Relaxed surfaces of V2W2MoO14 (Pmmn)

Miller indices refer to the conventional cell with roughly a = 33.9 Å, b = 3.7 Å, c = 4.0 Å. A slab's termination, or an adsorbate's site, needn't be the most stable one. Unless it was free, the lattice is the bulk crystal's, which may come from another functional.

A (001) slab (6 Mo, 84 O, 12 V and 12 W atoms), relaxed in r2SCAN+rVV10 with the first 48 atoms held:
114
Lattice="3.71 0 0 0 33.7892 0 0 0 26.8368" pbc="T T F"
O 2.782 1.152 11.392
O 2.782 4.735 11.383
O 2.782 8.447 11.444
O 2.782 12.159 11.383
O 2.782 15.742 11.392
O 0.927 18.047 11.433
O 0.927 21.63 11.442
O 0.927 25.342 11.381
O 0.927 29.054 11.442
O 0.927 32.637 11.433
V 0.927 18.025 13.014
V 0.927 32.659 13.014
W 2.782 4.72 13.119
W 2.782 12.174 13.119
Mo 0.927 25.342 13.083
O 2.782 2.852 13.419
O 0.927 4.705 13.414
O 2.782 6.586 13.427
O 0.927 8.447 13.438
O 2.782 10.308 13.427
O 0.927 12.189 13.414
O 2.782 14.043 13.419
O 2.782 17.679 13.38
O 0.927 19.746 13.418
O 2.782 21.6 13.422
O 0.927 23.481 13.41
O 2.782 25.342 13.399
O 0.927 27.203 13.41
O 2.782 29.084 13.422
O 0.927 30.937 13.418
O 2.782 33.005 13.38
O 0.927 0.785 13.457
O 0.927 16.11 13.457
W 0.927 21.615 13.717
W 0.927 29.069 13.717
V 2.782 1.13 13.822
Mo 2.782 8.447 13.753
V 2.782 15.765 13.822
O 2.782 1.152 15.404
O 2.782 4.735 15.394
O 2.782 12.159 15.394
O 2.782 15.742 15.404
O 0.927 18.047 15.444
O 0.927 25.342 15.393
O 0.927 32.637 15.444
O 2.782 8.447 15.455
O 0.927 21.63 15.454
O 0.927 29.054 15.454
O 2.782 4.734 7.335
O 2.782 12.16 7.335
O 0.927 18.01 7.296
O 0.927 25.342 7.271
O 0.927 32.674 7.296
V 0.927 18.017 8.854
Mo 0.927 25.342 8.932
V 0.927 32.666 8.854
W 2.782 4.715 9.019
W 2.782 12.18 9.019
O 2.782 17.67 9.239
O 0.927 19.813 9.229
O 0.927 23.421 9.221
O 0.927 27.262 9.221
O 0.927 30.871 9.229
O 2.782 33.013 9.239
O 2.782 2.771 9.277
O 2.782 6.626 9.311
O 0.927 8.447 9.334
O 2.782 10.269 9.311
O 2.782 14.124 9.277
O 2.782 21.616 9.332
O 2.782 25.342 9.309
O 2.782 29.068 9.332
O 0.927 0.763 9.372
O 0.927 4.673 9.38
O 0.927 12.221 9.38
O 0.927 16.132 9.372
Mo 2.782 8.447 9.75
W 0.927 21.613 9.725
W 0.927 29.07 9.725
V 2.782 1.12 9.811
V 2.782 15.775 9.811
V 0.927 18.014 17.026
V 0.927 32.669 17.026
W 2.782 4.719 17.112
W 2.782 12.176 17.112
Mo 0.927 25.342 17.087
O 0.927 4.721 17.505
O 0.927 8.447 17.527
O 0.927 12.174 17.505
O 2.782 17.658 17.465
O 2.782 21.568 17.457
O 0.927 23.521 17.526
O 2.782 25.342 17.503
O 0.927 27.163 17.526
O 2.782 29.116 17.457
O 2.782 33.026 17.465
O 0.927 0.776 17.597
O 2.782 2.918 17.608
O 2.782 6.527 17.615
O 2.782 10.368 17.615
O 2.782 13.977 17.608
O 0.927 16.119 17.597
O 0.927 19.666 17.559
O 0.927 31.018 17.559
W 0.927 21.61 17.818
W 0.927 29.074 17.818
Mo 2.782 8.447 17.905
V 2.782 1.123 17.983
V 2.782 15.772 17.983
O 2.782 1.115 19.541
O 2.782 15.78 19.541
O 0.927 21.629 19.502
O 0.927 29.055 19.502
O 2.782 8.447 19.565

A (001) slab (10 Mo, 140 O, 20 V and 20 W atoms), relaxed in r2SCAN+rVV10 with the first 62 atoms held:
190
Lattice="3.71 0 0 0 33.7892 0 0 0 34.8596" pbc="T T F"
O 0.927 0.785 13.457
O 0.927 16.11 13.457
W 0.927 21.615 13.717
W 0.927 29.069 13.717
V 2.782 1.13 13.822
Mo 2.782 8.447 13.753
V 2.782 15.765 13.822
O 2.782 1.152 15.404
O 2.782 4.735 15.394
O 2.782 12.159 15.394
O 2.782 15.742 15.404
O 0.927 18.047 15.444
O 0.927 25.342 15.393
O 0.927 32.637 15.444
O 2.782 8.447 15.455
O 0.927 21.63 15.454
O 0.927 29.054 15.454
V 0.927 18.025 17.026
V 0.927 32.659 17.026
W 2.782 4.72 17.131
W 2.782 12.174 17.131
Mo 0.927 25.342 17.095
O 2.782 2.852 17.43
O 0.927 4.705 17.426
O 2.782 6.586 17.438
O 0.927 8.447 17.449
O 2.782 10.308 17.438
O 0.927 12.189 17.426
O 2.782 14.043 17.43
O 2.782 17.679 17.391
O 0.927 19.746 17.429
O 2.782 21.6 17.434
O 0.927 23.481 17.421
O 2.782 25.342 17.41
O 0.927 27.203 17.421
O 2.782 29.084 17.434
O 0.927 30.937 17.429
O 2.782 33.005 17.391
O 0.927 0.785 17.468
O 0.927 16.11 17.468
W 0.927 21.615 17.729
W 0.927 29.069 17.729
V 2.782 1.13 17.834
Mo 2.782 8.447 17.765
V 2.782 15.765 17.834
O 2.782 1.152 19.415
O 2.782 4.735 19.406
O 2.782 12.159 19.406
O 2.782 15.742 19.415
O 0.927 25.342 19.404
O 2.782 8.447 19.467
O 0.927 18.047 19.456
O 0.927 21.63 19.465
O 0.927 29.054 19.465
O 0.927 32.637 19.456
V 0.927 18.025 21.037
V 0.927 32.659 21.037
W 2.782 4.72 21.142
W 2.782 12.174 21.142
Mo 0.927 25.342 21.106
O 2.782 17.679 21.402
O 2.782 33.005 21.402
O 0.927 25.342 7.24
O 2.782 4.745 7.308
O 2.782 12.15 7.308
O 0.927 18.016 7.258
O 0.927 32.667 7.258
V 0.927 18.024 8.816
V 0.927 32.66 8.816
Mo 0.927 25.342 8.9
W 2.782 4.715 8.992
W 2.782 12.18 8.992
O 2.782 2.768 9.23
O 2.782 14.126 9.23
O 2.782 17.678 9.205
O 0.927 19.819 9.192
O 0.927 23.422 9.201
O 0.927 27.261 9.201
O 0.927 30.865 9.192
O 2.782 33.006 9.205
O 0.927 0.756 9.333
O 2.782 6.621 9.295
O 0.927 8.447 9.292
O 2.782 10.274 9.295
O 0.927 16.139 9.333
O 2.782 21.619 9.316
O 2.782 25.342 9.277
O 2.782 29.065 9.316
O 0.927 4.668 9.358
O 0.927 12.227 9.358
Mo 2.782 8.447 9.718
W 0.927 21.614 9.707
W 0.927 29.07 9.707
V 2.782 1.119 9.767
V 2.782 15.776 9.767
O 2.782 1.167 11.346
O 2.782 15.728 11.346
O 0.927 25.342 11.337
O 2.782 4.721 11.376
O 2.782 8.447 11.409
O 2.782 12.174 11.376
O 0.927 18.082 11.403
O 0.927 21.616 11.425
O 0.927 29.068 11.425
O 0.927 32.602 11.403
V 0.927 18.024 12.984
Mo 0.927 25.342 13.037
V 0.927 32.659 12.984
W 2.782 4.718 13.102
W 2.782 12.176 13.102
O 2.782 17.68 13.347
O 2.782 33.004 13.347
O 2.782 2.843 13.416
O 0.927 4.702 13.41
O 2.782 6.59 13.412
O 0.927 8.447 13.424
O 2.782 10.304 13.412
O 0.927 12.193 13.41
O 2.782 14.052 13.416
O 0.927 19.753 13.411
O 2.782 21.608 13.403
O 0.927 23.478 13.38
O 2.782 25.342 13.359
O 0.927 27.205 13.38
O 2.782 29.076 13.403
O 0.927 30.931 13.411
O 2.782 2.858 21.448
O 2.782 14.037 21.448
O 0.927 19.737 21.444
O 2.782 21.596 21.45
O 0.927 23.485 21.447
O 2.782 25.342 21.435
O 0.927 27.199 21.447
O 2.782 29.088 21.45
O 0.927 30.947 21.444
O 0.927 0.785 21.513
O 0.927 4.714 21.456
O 2.782 6.584 21.479
O 0.927 8.447 21.501
O 2.782 10.311 21.479
O 0.927 12.181 21.456
O 0.927 16.109 21.513
Mo 2.782 8.447 21.822
W 0.927 21.613 21.757
W 0.927 29.071 21.757
V 2.782 1.13 21.876
V 2.782 15.765 21.876
O 2.782 4.721 23.435
O 2.782 12.173 23.435
O 2.782 1.188 23.457
O 2.782 8.447 23.523
O 2.782 15.707 23.457
O 0.927 18.061 23.513
O 0.927 21.615 23.484
O 0.927 25.342 23.45
O 0.927 29.069 23.484
O 0.927 32.623 23.513
V 0.927 18.013 25.092
Mo 0.927 25.342 25.141
V 0.927 32.67 25.092
W 2.782 4.719 25.153
W 2.782 12.176 25.153
O 0.927 4.724 25.543
O 0.927 12.17 25.543
O 2.782 17.65 25.526
O 2.782 21.563 25.502
O 2.782 29.121 25.502
O 2.782 33.034 25.526
O 0.927 8.447 25.583
O 0.927 19.663 25.629
O 0.927 23.515 25.565
O 2.782 25.342 25.568
O 0.927 27.169 25.565
O 0.927 31.021 25.629
O 0.927 0.783 25.655
O 2.782 2.924 25.668
O 2.782 6.528 25.659
O 2.782 10.367 25.659
O 2.782 13.97 25.668
O 0.927 16.111 25.655
W 0.927 21.609 25.868
W 0.927 29.075 25.868
V 2.782 1.129 26.044
Mo 2.782 8.447 25.959
V 2.782 15.765 26.044
O 2.782 1.122 27.602
O 2.782 8.447 27.62
O 2.782 15.773 27.602
O 0.927 21.64 27.551
O 0.927 29.044 27.551
